Relaxed point defects in CdBe2Se3 (Fdd2)

Each is one defect in a periodic cell, named by the atoms that it adds and removes. Nearby atoms may have rearranged, and its site needn't be the most stable one. Unless it was free, the lattice is the bulk crystal's, which may come from another functional.

One interstitial Li atom (Be24Cd12LiSe36, charge -1), relaxed in r2SCAN:
73
Lattice="0 0 -10.769 0 11.6902 -5.3845 11.7266 0 -5.3845" pbc="T T T"
Cd 9.695 9.854 -18.817
Se 10.002 7.568 -17.585
Se 5.944 11.373 -17.332
Be 11.696 11.687 -16.368
Be 3.964 7.816 -16.187
Cd 7.832 7.724 -16.145
Be 7.86 11.677 -16.123
Se 11.549 9.808 -15.284
Se 8.019 1.962 -14.959
Se 3.717 9.783 -14.994
Se 11.525 1.732 -14.899
Se 8.152 9.93 -14.791
Se 7.818 5.566 -14.655
Se 3.996 6.156 -14.651
Se 0.208 9.912 -14.745
Be 9.795 2.02 -13.545
Be 2.021 5.851 -13.479
Be 9.795 5.86 -13.459
Be 1.989 9.699 -13.486
Cd 5.88 9.858 -13.521
Cd 5.913 1.826 -13.426
Be 5.898 5.871 -13.433
Be 9.995 9.705 -13.372
Se 10.035 3.927 -12.29
Se 1.792 7.753 -12.317
Se 2.217 3.982 -12.246
Se 5.69 4.089 -12.151
Se 9.531 7.706 -12.21
Se 6.037 7.642 -12.122
Se 9.715 0.372 -12.031
Se 2.062 11.42 -12.014
Se 9.709 11.425 -11.908
Be 0.04 7.844 -10.902
Be 3.967 0.026 -10.824
Be 3.976 3.883 -10.786
Cd 7.902 4.018 -10.79
Be 7.786 7.831 -10.794
Be 4.007 11.657 -10.762
Cd 0.062 4.034 -10.734
Cd 3.844 7.766 -10.684
Se 4.194 1.938 -9.591
Se 7.562 9.786 -9.576
Se 7.64 1.777 -9.46
Se 3.924 5.547 -9.278
Se 7.852 6.148 -9.28
Se 0.059 6.207 -9.277
Se 3.997 9.967 -9.336
Li 1.915 11.298 -9.131
Cd 2.013 1.825 -8.17
Cd 9.839 1.811 -8.058
Be 5.911 2.008 -8.099
Be 1.998 5.823 -8.063
Be 9.781 5.808 -8.09
Be 5.891 5.855 -8.085
Be 5.813 9.721 -8.118
Cd 0.728 9.664 -7.239
Se 6.118 3.94 -6.887
Se 5.704 7.773 -6.886
Se 1.758 4.023 -6.799
Se 9.586 4.065 -6.76
Se 2.29 7.505 -6.745
Se 5.855 0.312 -6.6
Be 0.016 11.572 -5.472
Be 7.773 0.042 -5.379
Be 0.051 3.823 -5.424
Be 7.849 3.884 -5.405
Cd 3.957 4.07 -5.433
Cd 0.012 7.618 -5.334
Se 0.249 1.875 -4.202
Se 3.739 1.806 -4.109
Se 0.013 5.464 -3.875
Be 2.05 2.085 -2.682
Se 2.061 0.412 -1.234

One interstitial Li atom (Be48Cd24LiSe72, charge +1), relaxed in r2SCAN:
145
Lattice="-7.8177 -11.6902 5.3845 -7.8177 11.6902 -5.3845 3.9089 -11.6902 -10.769" pbc="T T T"
Se -3.694 -1.784 -14.846
Be -5.856 -5.829 -13.453
Cd -5.913 -1.817 -13.466
Se -1.723 -7.761 -12.28
Se -2.181 -3.931 -12.273
Se -5.647 -4.065 -12.153
Se -6.079 -7.584 -12.127
Se -5.888 0.318 -11.968
Be -7.818 -7.832 -10.788
Be 0.015 -7.838 -10.798
Cd -3.845 -7.656 -10.767
Cd -7.862 -4.023 -10.782
Be -3.922 -3.851 -10.793
Be -3.913 -0.002 -10.782
Be -7.817 -11.69 -10.667
Be -3.852 -11.664 -10.741
Be 3.851 -11.717 -10.742
Se -8.039 -13.616 -9.563
Se -0.229 -13.603 -9.586
Se -7.598 -9.765 -9.561
Se 0.227 -9.775 -9.585
Se -4.137 -1.916 -9.583
Se -3.683 1.913 -9.584
Se -3.7 -13.454 -9.474
Se -11.937 -9.928 -9.472
Se -4.124 -9.908 -9.46
Se -7.6 -1.771 -9.47
Se -8.033 1.767 -9.468
Se -7.85 -6.161 -9.274
Se -0.03 -6.165 -9.279
Se -3.887 -5.523 -9.27
Be -5.861 -17.534 -8.073
Be -9.79 -13.685 -8.088
Be -1.97 -13.678 -8.109
Cd -5.892 -13.513 -8.064
Cd -9.746 -9.867 -8.062
Cd -1.905 -9.865 -8.078
Be -5.845 -9.698 -8.087
Be 1.967 -9.704 -8.108
Be -9.776 -5.845 -8.077
Be -5.866 -5.846 -8.093
Be -1.957 -5.846 -8.077
Be -5.877 -1.996 -8.108
Cd -9.812 -1.821 -8.106
Cd -1.998 -1.821 -8.091
Cd -5.823 1.812 -8.092
Be -5.868 5.83 -8.077
Se -1.732 -19.45 -6.892
Se -2.185 -15.615 -6.893
Se -5.636 -7.759 -6.892
Se 2.181 -7.764 -6.899
Se -6.094 -3.931 -6.893
Se -6.077 -19.305 -6.773
Se -5.648 -15.767 -6.768
Se -9.991 -7.61 -6.768
Se -2.171 -7.613 -6.772
Se -9.554 -4.067 -6.776
Se -1.749 -4.075 -6.778
Se -6.071 4.066 -6.775
Se -9.751 -12.01 -6.577
Se -1.932 -12.009 -6.587
Se -5.888 -11.373 -6.576
Se -5.84 -0.323 -6.586
Se -9.794 0.312 -6.588
Se -1.981 0.316 -6.585
Cd -11.784 -4.123 -5.46
Cd -3.875 -19.356 -5.389
Cd -7.86 -15.714 -5.391
Be -3.923 -15.546 -5.412
Be -7.82 -11.69 -5.38
Be -3.906 -11.69 -5.402
Be -0.002 -11.692 -5.388
Be -11.718 -7.849 -5.414
Be -3.895 -7.837 -5.415
Cd -7.775 -7.671 -5.397
Cd 0.042 -7.673 -5.4
Cd -3.956 -4.029 -5.398
Be -7.827 -3.865 -5.413
Be -0.028 -3.867 -5.425
Be -7.812 -0.01 -5.411
Be -3.911 -0.002 -5.384
Be -7.793 3.86 -5.422
Cd -3.862 4.024 -5.393
Cd -7.88 7.656 -5.383
Se -4.136 -13.606 -4.204
Se -3.681 -9.775 -4.202
Se -8.045 -1.921 -4.203
Se -0.264 -1.916 -4.227
Se -7.556 1.913 -4.223
Se -7.604 -13.46 -4.082
Se -8.036 -9.919 -4.081
Se -11.533 -1.824 -4.121
Se -3.708 -1.775 -4.084
Se -11.92 1.823 -4.119
Se -4.11 1.77 -4.082
Se -3.886 -17.219 -3.89
Se -11.751 -6.178 -3.879
Se -3.933 -6.165 -3.891
Se -7.793 -5.532 -3.89
Se 0.028 -5.53 -3.895
Se -7.843 5.519 -3.886
Be -5.873 -17.543 -2.719
Be -5.876 -13.681 -2.733
Cd -5.823 -9.869 -2.719
Be -9.761 -9.701 -2.722
Be -1.942 -9.703 -2.732
Be -9.763 -5.851 -2.708
Be -5.863 -5.846 -2.694
Be -1.952 -5.844 -2.72
Be -9.766 -2.035 -2.741
Be -1.989 -2.001 -2.725
Cd -13.817 -1.936 -2.717
Cd -5.908 -1.828 -2.695
Cd -1.909 1.827 -2.694
Cd -9.639 1.937 -2.713
Be -5.829 1.998 -2.722
Be -5.862 5.847 -2.705
Li -11.727 -0.001 -2.576
Se -6.108 -15.619 -1.52
Se -9.543 -7.761 -1.508
Se -1.711 -7.764 -1.52
Se -9.996 -3.929 -1.506
Se -2.184 -3.933 -1.509
Se -6.081 -7.623 -1.391
Se -13.468 -4.106 -1.36
Se -5.649 -4.078 -1.386
Se -5.842 -12.005 -1.206
Se -9.74 -0.296 -1.206
Se -1.94 -0.323 -1.206
Se -13.715 0.294 -1.206
Se -5.88 0.319 -1.205
Cd -3.853 -7.568 -0.073
Be -7.824 -11.682 -0.028
Be -3.91 -11.691 -0.046
Be -7.807 -7.829 -0.029
Cd -7.854 -4.023 -0.007
Be -11.73 -3.86 -0.019
Be -3.925 -3.846 -0.026
Be -3.91 0.002 -0.009
Se -7.591 -9.771 1.182
Se -7.843 -6.16 1.494
Se -11.698 -5.53 1.497
Se -3.883 -5.514 1.51
Be -5.871 -9.656 2.645
Be -5.873 -5.836 2.678

One interstitial Li atom (Be48Cd24LiSe72, atomic moments summing to 0.5 μB), relaxed in r2SCAN:
145
Lattice="-7.8177 -11.6902 5.3845 -7.8177 11.6902 -5.3845 3.9089 -11.6902 -10.769" pbc="T T T"
Se -3.703 -1.782 -14.812
Be -5.861 -5.858 -13.453
Cd -5.926 -1.824 -13.454
Se -1.722 -7.774 -12.265
Se -2.176 -3.94 -12.27
Se -5.645 -4.085 -12.156
Se -6.081 -7.621 -12.146
Se -5.893 0.316 -11.96
Be -3.909 -11.693 -10.762
Be -7.796 -7.832 -10.776
Be 0.017 -7.846 -10.788
Cd -3.864 -7.677 -10.773
Cd -7.854 -4.029 -10.78
Be -3.92 -3.863 -10.797
Be -3.907 -0.008 -10.79
Se -8.053 -13.613 -9.599
Se -0.232 -13.607 -9.585
Se -7.586 -9.772 -9.573
Se 0.222 -9.778 -9.574
Se -4.14 -1.925 -9.588
Se -3.69 1.916 -9.606
Se -3.699 -13.461 -9.458
Se -11.942 -9.945 -9.456
Se -4.121 -9.924 -9.454
Se -7.601 -1.776 -9.466
Se -8.036 1.769 -9.471
Se -7.844 -6.154 -9.261
Se -0.024 -6.166 -9.276
Se -3.888 -5.535 -9.275
Be -9.782 -13.69 -8.095
Be -1.969 -13.678 -8.106
Cd -5.919 -13.513 -8.091
Cd -9.729 -9.883 -8.086
Cd -1.913 -9.867 -8.075
Be -5.848 -9.699 -8.097
Be 1.965 -9.705 -8.102
Be -1.958 -5.855 -8.08
Be -9.78 -5.839 -8.06
Be -5.864 -5.847 -8.086
Be -5.878 -2.011 -8.103
Cd -9.809 -1.856 -8.089
Cd -1.997 -1.841 -8.097
Cd -5.82 1.767 -8.103
Be -5.84 5.768 -8.082
Be -5.847 -17.548 -8.049
Se -1.723 -19.4 -6.874
Se -2.178 -15.606 -6.887
Se -5.634 -7.762 -6.89
Se 2.177 -7.763 -6.899
Se -6.098 -3.937 -6.885
Se -6.063 -19.318 -6.752
Se -5.642 -15.762 -6.766
Se -9.986 -7.626 -6.785
Se -2.164 -7.616 -6.766
Se -1.745 -4.089 -6.781
Se -6.08 4 -6.784
Se -9.594 -4.08 -6.736
Se -9.74 -12.016 -6.577
Se -1.931 -12.01 -6.582
Se -5.886 -11.378 -6.579
Se -5.845 -0.346 -6.575
Se -9.773 0.295 -6.594
Se -2.032 0.333 -6.631
Be 0.006 -3.858 -5.453
Cd -3.863 -19.379 -5.364
Cd -7.853 -15.716 -5.39
Be -3.919 -15.543 -5.409
Be -7.815 -11.689 -5.38
Be -3.907 -11.694 -5.402
Be -0.006 -11.693 -5.382
Be -11.713 -7.835 -5.432
Be -3.893 -7.833 -5.414
Cd -7.779 -7.665 -5.403
Cd 0.047 -7.655 -5.384
Cd -3.952 -4.016 -5.392
Be -7.847 -3.856 -5.408
Be -11.628 -0.055 -5.375
Be -7.816 -0.023 -5.39
Be -3.928 -0.013 -5.371
Be -7.799 3.823 -5.412
Cd -3.879 4.031 -5.394
Cd -7.842 7.615 -5.366
Cd -11.799 -3.953 -5.316
Se -0.234 -1.88 -4.337
Se -4.131 -13.607 -4.199
Se -3.677 -9.776 -4.204
Se -8.087 -1.925 -4.194
Se -7.596 1.895 -4.192
Se -7.598 -13.459 -4.077
Se -8.035 -9.916 -4.082
Se -3.696 -1.774 -4.064
Se -11.93 1.789 -4.102
Se -4.129 1.767 -4.081
Se -3.878 -17.221 -3.891
Se -11.74 -6.173 -3.911
Se -3.932 -6.162 -3.893
Se -7.793 -5.535 -3.894
Se 0.04 -5.511 -3.884
Se -11.68 -1.749 -3.949
Se -7.836 5.486 -3.869
Be -5.856 -17.538 -2.714
Be -5.873 -13.698 -2.724
Cd -5.816 -9.842 -2.72
Be -9.779 -9.677 -2.748
Be -1.939 -9.704 -2.725
Be -9.773 -5.843 -2.71
Be -5.863 -5.835 -2.698
Be -1.952 -5.847 -2.709
Be -9.856 -1.98 -2.729
Be -1.93 -1.989 -2.724
Cd -5.93 -1.824 -2.714
Cd -9.729 1.817 -2.687
Cd -1.929 1.819 -2.693
Be -5.852 1.98 -2.714
Be -5.848 5.83 -2.691
Cd -14.614 -2.052 -1.934
Se -6.071 -15.626 -1.519
Se -9.553 -7.758 -1.509
Se -1.72 -7.771 -1.512
Se -9.98 -3.929 -1.507
Se -2.179 -3.949 -1.499
Se -6.083 -7.606 -1.393
Se -5.647 -4.071 -1.39
Se -13.368 -4.26 -1.324
Se -5.823 -11.988 -1.222
Se -9.741 -0.318 -1.194
Se -1.95 -0.313 -1.192
Se -5.898 0.308 -1.196
Se -13.653 0.396 -1.217
Be -7.908 -11.668 -0.137
Be -7.808 -7.817 -0.042
Cd -3.865 -7.636 -0.037
Cd -7.85 -4.021 -0.008
Be -11.686 -3.894 0.001
Be -3.921 -3.857 -0.034
Be -11.699 0.007 -0.028
Be -3.929 0.006 -0.014
Be 0.001 -0.021 -0.013
Se -7.601 -9.773 1.178
Li -5.882 -11.978 1.541
Se -7.836 -6.162 1.5
Se -11.67 -5.553 1.535
Se -3.88 -5.526 1.497
Be -5.821 -9.591 2.69
Be -5.861 -5.817 2.675

One interstitial Al atom (AlBe24Cd12Se36, charge +3), relaxed in r2SCAN:
73
Lattice="0 0 -10.769 0 11.6902 -5.3845 11.7266 0 -5.3845" pbc="T T T"
Cd 9.704 9.821 -18.802
Se 9.979 7.59 -17.524
Se 5.814 11.405 -17.434
Cd 7.776 7.636 -16.17
Be 3.911 7.848 -16.153
Be 11.693 7.811 -16.172
Se 8.116 1.915 -15
Se 3.667 9.774 -14.956
Se 11.43 9.775 -15.003
Se 11.542 1.764 -14.89
Se 7.999 9.929 -14.886
Se 0.183 9.872 -14.847
Se 7.79 5.528 -14.639
Se 3.943 6.198 -14.615
Be 9.84 2.032 -13.495
Be 1.922 5.847 -13.488
Be 9.776 5.845 -13.482
Be 1.929 9.699 -13.486
Be 9.706 9.654 -13.498
Cd 5.814 9.886 -13.482
Cd 6.129 2.091 -13.444
Be 5.891 5.892 -13.448
Se 2.187 3.934 -12.27
Se 10.023 3.934 -12.286
Se 1.681 7.77 -12.292
Se 9.52 7.757 -12.287
Se 5.653 4.17 -12.074
Se 6.079 7.669 -12.139
Se 9.857 0.329 -11.994
Se 1.983 11.367 -11.976
Se 9.69 11.358 -11.996
Cd 3.826 7.401 -10.937
Be 3.906 3.839 -10.767
Cd 0.035 4.055 -10.796
Cd 7.921 4.078 -10.771
Cd 11.616 7.613 -10.766
Be 7.813 7.841 -10.781
Be 7.769 11.681 -10.772
Be 3.915 -0.001 -10.64
Be 8.24 0.096 -10.554
Be 11.289 11.592 -10.54
Se 4.15 1.915 -9.565
Se 7.586 9.777 -9.568
Se 7.634 1.82 -9.467
Se 4.055 9.854 -9.522
Se 11.699 5.501 -9.261
Se 0.034 6.157 -9.262
Se 7.852 6.188 -9.267
Se 3.881 5.488 -9.224
Cd 1.997 1.8 -8.098
Be 5.892 1.988 -8.102
Be 1.93 5.799 -8.061
Be 5.903 5.844 -8.105
Be 9.775 5.847 -8.079
Cd 1.692 9.601 -8.061
Be 5.888 9.581 -8.146
Cd 9.833 1.869 -8.034
Se 6.136 3.922 -6.908
Se 5.629 7.756 -6.886
Se 1.732 4.018 -6.756
Se 9.559 4.102 -6.758
Se 2.158 7.521 -6.686
Se 5.84 0.321 -6.593
Cd 3.987 4.288 -5.561
Be 3.913 0.001 -5.53
Be 0.054 0.009 -5.385
Be 0.005 3.845 -5.393
Be 7.851 3.878 -5.403
Se 0.232 1.911 -4.175
Se 3.769 1.839 -4.141
Be 1.94 2.105 -2.762
Al 3.919 0.001 -2.663
Se 2.027 0.281 -1.285

One interstitial Al atom (AlBe24Cd12Se36, charge +1), loosely relaxed in r2SCAN:
73
Lattice="0 0 -10.769 0 11.6902 -5.3845 11.7266 0 -5.3845" pbc="T T T"
Cd 9.753 9.846 -18.873
Se 9.979 7.589 -17.586
Se 6.335 11.328 -17.343
Cd 7.815 7.674 -16.159
Be 3.956 7.844 -16.162
Be 11.694 7.823 -16.242
Be 4.479 11.63 -16.116
Be 8.1 11.676 -16.09
Se 11.395 9.761 -15.088
Se 8.073 1.919 -14.985
Se 3.762 9.786 -15.002
Se 11.538 1.787 -14.862
Se 0.25 9.947 -14.868
Se 8.048 9.891 -14.808
Se 7.791 5.547 -14.664
Se 3.946 6.162 -14.642
Be 9.824 2.018 -13.508
Be 1.957 5.86 -13.476
Be 5.876 5.856 -13.451
Be 9.768 5.866 -13.509
Be 1.998 9.729 -13.514
Be 9.73 9.663 -13.456
Cd 6.059 1.844 -13.383
Cd 5.844 9.861 -13.428
Se 2.159 3.932 -12.273
Se 9.983 3.97 -12.337
Se 9.556 7.746 -12.262
Se 1.759 7.793 -12.282
Se 5.663 4.085 -12.147
Se 6.06 7.615 -12.114
Se 9.87 0.313 -12.024
Se 2.035 11.374 -11.955
Se 9.61 11.349 -11.936
Be 11.718 3.938 -10.916
Be 3.95 3.828 -10.801
Cd 7.89 3.99 -10.767
Cd 0.027 4.051 -10.765
Be 7.812 7.807 -10.792
Be 7.728 11.667 -10.756
Cd 3.861 7.698 -10.733
Cd 11.668 7.686 -10.744
Be 11.477 11.685 -10.724
Se 4.231 1.885 -9.598
Se 7.596 9.73 -9.581
Se 7.671 1.753 -9.437
Se 3.906 5.525 -9.284
Se 11.72 5.536 -9.296
Se 7.853 6.136 -9.281
Se 0.046 6.188 -9.287
Se 4.108 10.012 -9.259
Cd 2.051 1.763 -8.163
Cd 1.694 9.563 -8.191
Be 5.917 1.991 -8.086
Be 1.982 5.817 -8.092
Be 5.891 5.822 -8.094
Be 9.781 5.818 -8.101
Cd 9.861 1.809 -8.046
Be 5.99 9.644 -8.035
Se 6.098 3.912 -6.866
Se 5.669 7.73 -6.877
Se 1.773 4.027 -6.832
Se 9.572 4.071 -6.77
Se 2.188 7.542 -6.708
Se 5.79 0.32 -6.538
Be 0.045 0.032 -5.467
Be 7.848 3.865 -5.406
Cd 3.943 4.077 -5.414
Be 3.901 0.011 -5.343
Se 0.118 2.045 -4.398
Se 3.669 1.752 -3.935
Be 1.685 2.182 -2.868
Al 3.378 0.184 -1.89
Se 1.067 0.328 -1.727

One interstitial Al atom (AlBe24Cd12Se36, charge -1), loosely relaxed in r2SCAN:
73
Lattice="0 0 -10.769 0 11.6902 -5.3845 11.7266 0 -5.3845" pbc="T T T"
Cd 9.726 9.855 -18.85
Se 10.029 7.591 -17.567
Se 5.86 11.372 -17.377
Cd 7.812 7.585 -16.223
Be 3.877 7.878 -16.169
Be 7.775 11.601 -16.15
Cd 11.704 4.121 -15.987
Se 11.524 1.66 -15.01
Se 8.024 1.919 -15.027
Se 3.682 9.815 -14.985
Se 11.481 9.811 -15.032
Se 8.015 9.81 -14.903
Se 0.196 9.882 -14.884
Se 7.582 5.485 -14.726
Se 3.871 6.168 -14.682
Be 9.823 1.963 -13.624
Be 9.747 9.659 -13.55
Be 5.735 5.832 -13.497
Be 1.923 5.85 -13.506
Be 1.942 9.743 -13.542
Cd 5.826 9.909 -13.502
Cd 5.962 1.852 -13.432
Be 9.001 5.628 -12.983
Se 10.423 3.953 -12.915
Se 1.772 7.82 -12.388
Se 2.108 3.944 -12.256
Se 9.502 7.774 -12.302
Se 6.047 7.632 -12.179
Se 5.606 4.091 -12.077
Se 9.717 0.344 -12.002
Se 9.777 11.288 -11.988
Se 1.961 11.413 -11.991
Al 7.645 5.118 -11.232
Cd 11.646 7.655 -10.858
Be 0.108 7.888 -10.877
Be 3.883 0.015 -10.821
Be 11.707 0.029 -10.811
Be 3.842 3.861 -10.784
Cd 3.829 7.69 -10.811
Be 7.789 7.979 -10.812
Cd 9.273 3.436 -10.297
Se 4.061 1.918 -9.606
Se 7.559 9.858 -9.571
Se 4.086 9.918 -9.481
Se 7.48 1.551 -9.411
Se 0.278 6.349 -9.382
Se 11.705 5.537 -9.342
Se 3.927 5.568 -9.302
Se 7.732 6.388 -9.173
Cd 1.9 1.863 -8.121
Be 5.797 1.942 -8.13
Be 9.771 5.817 -8.132
Be 2.03 5.917 -8.148
Be 5.804 5.885 -8.074
Be 5.802 9.71 -8.113
Cd 1.865 9.832 -8.132
Cd 9.746 1.743 -8.003
Se 6.089 3.916 -6.968
Se 5.601 7.792 -6.86
Se 1.871 4.117 -6.803
Se 9.567 4.075 -6.772
Se 2.174 7.64 -6.759
Se 5.774 0.315 -6.567
Be 0.026 3.904 -5.595
Be 7.79 3.842 -5.476
Be 0.025 11.598 -5.47
Be 3.873 0.017 -5.364
Be 7.771 0.021 -5.42
Cd 4.018 4.011 -5.394
Se 0.213 1.926 -4.216
Se 3.718 1.791 -4.038
Be 1.957 2.021 -2.719
Se 1.936 0.287 -1.27

One interstitial Al atom (AlBe24Cd12Se36, charge -3), loosely relaxed in r2SCAN:
73
Lattice="0 0 -10.769 0 11.6902 -5.3845 11.7266 0 -5.3845" pbc="T T T"
Cd 9.727 9.885 -18.875
Se 10.023 7.593 -17.618
Se 5.881 11.434 -17.414
Cd 7.804 7.506 -16.273
Be 7.746 11.552 -16.13
Cd 11.599 4.123 -15.924
Se 7.985 1.896 -15.109
Se 11.544 1.625 -15.009
Se 3.709 9.834 -15.013
Se 11.507 9.801 -15.049
Se 8.052 9.722 -14.942
Se 0.212 9.874 -14.893
Se 3.777 6.183 -14.764
Se 7.472 5.465 -14.737
Be 9.763 2.023 -13.705
Be 9.762 9.654 -13.556
Be 1.979 9.769 -13.558
Be 1.859 5.854 -13.531
Be 5.615 5.978 -13.543
Cd 5.868 10.006 -13.549
Se 10.43 4.042 -13.107
Be 8.909 5.619 -13.005
Cd 7.047 2.242 -12.507
Se 1.769 7.846 -12.417
Se 1.982 3.952 -12.262
Se 9.47 7.754 -12.329
Se 5.305 4.34 -12.152
Se 6.001 7.746 -12.228
Se 9.783 0.343 -11.985
Se 9.814 11.32 -12.043
Se 2.012 11.432 -11.99
Al 7.544 4.857 -11.376
Be 11.547 3.845 -10.927
Cd 11.596 7.631 -10.853
Be 0.118 7.902 -10.905
Be 7.751 7.904 -10.851
Be 3.943 0.042 -10.849
Be 3.704 3.948 -10.788
Cd 3.817 7.676 -10.807
Cd 9.152 3.05 -10.61
Se 4.085 1.97 -9.634
Se 7.571 9.817 -9.603
Se 4.092 9.915 -9.468
Se 0.318 6.389 -9.412
Se 11.64 5.517 -9.345
Se 3.878 5.584 -9.25
Se 7.697 6.217 -9.286
Se 7.522 1.291 -9.135
Be 9.735 5.802 -8.156
Cd 1.926 1.898 -8.123
Cd 9.91 1.878 -8.069
Be 5.776 1.956 -8.099
Be 2.003 5.914 -8.1
Be 5.792 5.867 -8.082
Be 5.824 9.758 -8.113
Cd 1.872 9.864 -8.133
Se 6.013 3.915 -6.955
Se 5.594 7.801 -6.899
Se 9.515 4.113 -6.757
Se 2.129 7.669 -6.76
Se 1.782 4.112 -6.744
Se 5.714 0.312 -6.524
Be 7.764 0.026 -5.453
Be 7.725 3.795 -5.489
Be 0.038 11.582 -5.494
Be 0.068 0.02 -5.415
Be 3.849 7.888 -5.435
Cd 3.948 3.865 -5.302
Be 3.89 0.097 -5.244
Se 0.374 1.855 -4.184
Se 3.991 1.763 -3.816
Be 2.11 1.983 -2.747
Se 1.977 0.286 -1.246

One interstitial Al atom (AlBe24Cd12Se36, charge -2, atomic moments summing to 0.4 μB), loosely relaxed in r2SCAN:
73
Lattice="0 0 -10.769 0 11.6902 -5.3845 11.7266 0 -5.3845" pbc="T T T"
Cd 9.723 9.827 -18.914
Se 10.049 7.595 -17.598
Se 5.843 11.316 -17.367
Cd 7.819 7.459 -16.277
Be 7.732 11.481 -16.135
Cd 11.668 4.125 -16
Se 8.075 1.923 -15.103
Se 11.568 1.696 -14.974
Se 3.696 9.841 -14.982
Se 11.517 9.818 -15.04
Se 8.06 9.657 -14.949
Se 0.226 9.919 -14.883
Se 7.574 5.456 -14.687
Se 3.826 6.212 -14.738
Be 9.832 2.003 -13.625
Be 9.775 9.681 -13.552
Be 1.882 5.866 -13.538
Be 5.682 5.992 -13.532
Be 1.972 9.77 -13.525
Cd 5.88 10.011 -13.53
Cd 6.401 2.049 -13.013
Be 8.975 5.655 -12.904
Se 10.433 3.964 -12.764
Se 1.766 7.832 -12.39
Se 2.036 3.978 -12.275
Se 9.512 7.798 -12.302
Se 6.045 7.754 -12.217
Se 5.397 4.375 -12.113
Se 9.828 11.376 -12.054
Se 9.771 0.294 -12.006
Se 2.011 11.449 -11.97
Al 7.616 4.969 -11.238
Cd 8.376 2.647 -10.997
Be 0.114 7.884 -10.868
Be 3.899 0.028 -10.832
Be 3.76 3.964 -10.791
Cd 3.849 7.696 -10.832
Cd 11.629 7.67 -10.833
Be 7.79 7.93 -10.841
Se 4.12 1.975 -9.655
Se 7.565 9.845 -9.604
Se 4.08 9.909 -9.459
Se 11.651 5.512 -9.375
Se 0.252 6.338 -9.364
Se 3.887 5.611 -9.269
Se 7.756 6.306 -9.217
Se 7.523 1.127 -9.022
Cd 9.86 1.933 -8.158
Cd 1.977 1.895 -8.123
Be 5.77 1.972 -8.084
Be 9.766 5.836 -8.142
Be 2.014 5.93 -8.109
Be 5.81 5.872 -8.087
Be 5.811 9.703 -8.121
Cd 1.869 9.874 -8.108
Se 6.073 3.924 -6.963
Se 5.605 7.775 -6.888
Se 1.92 4.127 -6.764
Se 9.543 4.119 -6.788
Se 2.145 7.677 -6.756
Se 5.712 0.332 -6.492
Be 0.054 3.869 -5.591
Be 7.807 0.039 -5.461
Be 7.78 3.83 -5.485
Be 0.016 11.637 -5.479
Be 0.037 0.027 -5.447
Be 3.865 7.904 -5.429
Cd 4.042 3.936 -5.292
Be 3.89 0.073 -5.241
Se 0.291 1.956 -4.275
Se 3.911 1.795 -3.841
Be 2.027 2.043 -2.738
Se 1.941 0.326 -1.253

One interstitial Al atom (AlBe24Cd12Se36, atomic moments summing to 0.5 μB), loosely relaxed in r2SCAN:
73
Lattice="0 0 -10.769 0 11.6902 -5.3845 11.7266 0 -5.3845" pbc="T T T"
Cd 9.797 9.844 -18.886
Se 10.008 7.602 -17.561
Se 6.233 11.301 -17.35
Cd 7.809 7.68 -16.176
Be 4.418 11.666 -16.079
Be 8.031 11.659 -16.111
Se 8.033 1.911 -14.954
Se 3.785 9.76 -14.977
Se 11.508 9.778 -14.991
Se 0.272 9.979 -14.908
Se 11.494 1.818 -14.775
Se 8.073 9.887 -14.812
Se 7.815 5.535 -14.69
Se 3.963 6.132 -14.66
Be 9.775 2.025 -13.457
Be 5.907 5.819 -13.48
Be 1.964 5.887 -13.494
Be 9.781 5.872 -13.518
Be 2.007 9.735 -13.531
Cd 5.966 1.792 -13.39
Be 9.764 9.68 -13.45
Cd 5.868 9.851 -13.411
Se 2.18 3.998 -12.269
Se 9.966 3.991 -12.327
Se 9.58 7.747 -12.27
Se 1.749 7.8 -12.315
Se 5.682 4.057 -12.16
Se 6.13 7.567 -12.172
Se 9.838 0.297 -11.998
Se 2.023 11.366 -11.975
Se 9.54 11.338 -11.911
Cd 3.895 7.595 -10.862
Be 3.974 3.828 -10.798
Cd 0.037 4.031 -10.762
Cd 11.712 7.71 -10.783
Be 7.837 7.792 -10.798
Be 0.001 7.858 -10.818
Be 3.906 11.618 -10.752
Cd 7.883 3.981 -10.748
Be 7.692 11.651 -10.736
Se 4.245 1.912 -9.55
Se 7.633 9.708 -9.568
Se 4.247 9.818 -9.545
Se 7.681 1.742 -9.433
Se 3.93 5.515 -9.297
Se 11.723 5.558 -9.313
Se 7.864 6.129 -9.267
Se 0.063 6.187 -9.287
Cd 1.959 9.717 -8.164
Cd 2.049 1.78 -8.138
Cd 9.91 1.792 -8.06
Be 5.94 2.009 -8.065
Be 2.013 5.834 -8.1
Be 5.89 5.82 -8.083
Be 9.802 5.829 -8.088
Be 5.946 9.624 -8.106
Se 5.663 7.729 -6.89
Se 6.097 3.916 -6.839
Se 1.799 4.056 -6.832
Se 9.58 4.061 -6.781
Se 2.203 7.554 -6.75
Se 5.79 0.33 -6.549
Be -0.001 3.967 -5.569
Be 0.044 0.024 -5.447
Be 7.861 3.845 -5.407
Be 3.944 7.82 -5.412
Be 11.395 0.065 -5.299
Cd 3.937 3.953 -5.338
Se 0.135 2.083 -4.472
Se 3.616 1.624 -3.889
Be 1.648 2.276 -2.854
Al 3.079 0.162 -1.692
Se 0.807 0.631 -1.681
